Relaxed structures: I4/mmm Hf3Te2(001) on P63/mmc Ru(10-11)

3 cells of Hf3Te2(001) on 3 of Ru(10-11), with [1-10] along [2-1-1-3]; the film is strained by +1.2% and −4.2% in the plane and +1.2% along its normal. The learned potential PET-MAD placed the film on the substrate, for up to three pairs of terminations. DFT then relaxed up to 6 Å on each side of the interface, with the rest of the substrate held and the rest of the film rigid, and the same atoms of each slab alone.

The interface (18 Hf, 36 Ru and 12 Te atoms), relaxed in r2SCAN+rVV10:
66
Lattice="1.3496 4.8653 0 -8.0975 0 0 0 0 40.96" pbc="T T F"
Ru -5.4 4.692 6.591
Ru -2.7 4.692 6.591
Ru -0.001 4.692 6.591
Ru -6.748 2.472 6.875
Ru -4.049 2.472 6.875
Ru -1.35 2.472 6.875
Ru -5.4 0.918 8.547
Ru -2.701 0.918 8.547
Ru -0.002 0.918 8.547
Ru -5.399 3.544 8.851
Ru -2.7 3.544 8.851
Ru 0 3.544 8.851
Ru -6.749 2.057 10.6
Ru -4.049 2.057 10.6
Ru -1.35 2.057 10.6
Ru -6.748 4.677 10.937
Ru -4.049 4.677 10.937
Ru -1.35 4.677 10.937
Ru -5.4 3.186 12.637
Ru -2.702 3.19 12.633
Ru 0 3.188 12.646
Ru -6.762 0.935 12.965
Ru -4.05 0.931 12.959
Ru -1.351 0.928 12.962
Ru -6.767 4.344 14.72
Ru -1.351 4.343 14.712
Ru -4.062 4.351 14.69
Ru -5.406 2.085 15.032
Ru -2.692 2.073 15.033
Ru -0.004 2.083 15.057
Ru -6.752 0.545 16.722
Ru -1.363 0.52 16.715
Ru -4.071 0.565 16.655
Ru -4.035 3.154 16.927
Ru -6.763 3.159 17.042
Ru -1.392 3.152 17.08
Te -0.162 1.572 18.926
Te -3.442 0 19.09
Te -5.193 3.211 19.209
Hf -2.686 2.401 20.321
Hf 0.393 4.043 20.266
Hf -5.884 0.773 20.429
Hf -0.263 1.613 22.038
Hf -5.214 3.21 22.118
Hf -2.033 4.821 22.082
Hf -5.874 0.78 23.792
Hf -2.725 2.402 23.792
Hf 0.424 4.024 23.792
Te -0.253 1.59 25.128
Te -5.202 3.212 25.128
Te -2.053 4.834 25.128
Te -5.877 0.78 28.235
Te -2.728 2.402 28.235
Te 0.421 4.024 28.235
Hf -0.25 1.59 29.574
Hf -5.199 3.212 29.574
Hf -2.05 4.834 29.574
Hf -5.874 0.778 31.291
Hf -2.725 2.4 31.291
Hf 0.424 4.021 31.291
Hf -0.249 1.59 32.992
Hf -5.198 3.212 32.992
Hf -2.049 4.833 32.992
Te -5.872 0.778 34.332
Te -2.723 2.4 34.332
Te 0.426 4.022 34.332

The strained slab of I4/mmm Hf3Te2(001) alone (18 Hf and 12 Te atoms), relaxed in r2SCAN+rVV10:
30
Lattice="1.3496 4.8653 0 -8.0975 0 0 0 0 28.8" pbc="T T F"
Te -0.325 1.558 6.744
Te -5.273 3.18 6.744
Te -2.124 4.801 6.743
Hf -5.948 0.747 8.102
Hf -2.799 2.369 8.102
Hf 0.35 3.99 8.102
Hf -0.326 1.558 9.797
Hf -5.273 3.179 9.797
Hf -2.124 4.801 9.797
Hf -5.948 0.747 11.51
Hf -2.799 2.369 11.51
Hf 0.35 3.99 11.51
Te -0.327 1.557 12.846
Te -5.275 3.179 12.846
Te -2.126 4.8 12.846
Te -5.95 0.747 15.954
Te -2.801 2.368 15.954
Te 0.348 3.99 15.954
Hf -0.324 1.557 17.292
Hf -5.273 3.179 17.292
Hf -2.124 4.8 17.292
Hf -5.947 0.745 19.01
Hf -2.799 2.366 19.01
Hf 0.35 3.988 19.01
Hf -0.323 1.556 20.711
Hf -5.271 3.178 20.711
Hf -2.122 4.8 20.711
Te -5.946 0.745 22.051
Te -2.797 2.367 22.051
Te 0.352 3.988 22.051
